Relaxed surfaces of YVO4 (I41/amd)

Miller indices refer to the conventional cell with roughly a = 7.1 Å, c = 6.3 Å. A slab's termination, or an adsorbate's site, needn't be the most stable one. Unless it was free, the lattice is the bulk crystal's, which may come from another functional.

A (100) slab (40 O, 10 V and 10 Y atoms), relaxed in r2SCAN with the first 16 atoms held:
60
Lattice="6.284 0 0 0 7.1293 0 0 0 32.1828" pbc="T T F"
O 2.836 1.782 13.839
O 3.448 5.347 13.839
O 0.306 1.782 14.779
O 5.978 5.347 14.779
O 4.407 0.47 16.091
Y 2.357 1.782 16.091
V 5.499 1.782 16.091
O 4.407 3.094 16.091
O 1.877 4.035 16.091
V 0.786 5.347 16.091
Y 3.928 5.347 16.091
O 1.877 6.659 16.091
O 0.306 1.782 17.403
O 5.978 5.347 17.403
O 2.836 1.782 18.344
O 3.448 5.347 18.344
O 0.379 1.782 7.708
O 5.905 5.347 7.708
O 4.369 0.477 8.846
O 4.369 3.088 8.846
O 1.915 4.041 8.846
O 1.915 6.653 8.846
V 5.509 1.782 8.899
V 0.775 5.347 8.899
Y 2.317 1.782 9.031
Y 3.967 5.347 9.031
O 0.276 1.782 10.28
O 6.008 5.347 10.28
O 2.821 1.782 11.218
O 3.463 5.347 11.218
O 5.011 0.469 12.535
Y 0.772 1.782 12.514
V 3.924 1.782 12.53
O 5.011 3.096 12.535
O 1.273 4.034 12.535
V 2.36 5.347 12.53
Y 5.512 5.347 12.514
O 1.273 6.66 12.535
O 5.011 0.469 19.648
O 5.011 3.096 19.648
O 1.273 4.034 19.648
O 1.273 6.66 19.648
Y 0.772 1.782 19.669
V 3.924 1.782 19.652
V 2.36 5.347 19.652
Y 5.512 5.347 19.669
O 2.821 1.782 20.964
O 3.463 5.347 20.964
O 0.276 1.782 21.903
O 6.008 5.347 21.903
Y 2.317 1.782 23.152
Y 3.967 5.347 23.152
O 4.369 0.477 23.337
V 5.509 1.782 23.284
O 4.369 3.088 23.337
O 1.915 4.041 23.337
V 0.775 5.347 23.284
O 1.915 6.653 23.337
O 0.379 1.782 24.475
O 5.905 5.347 24.475
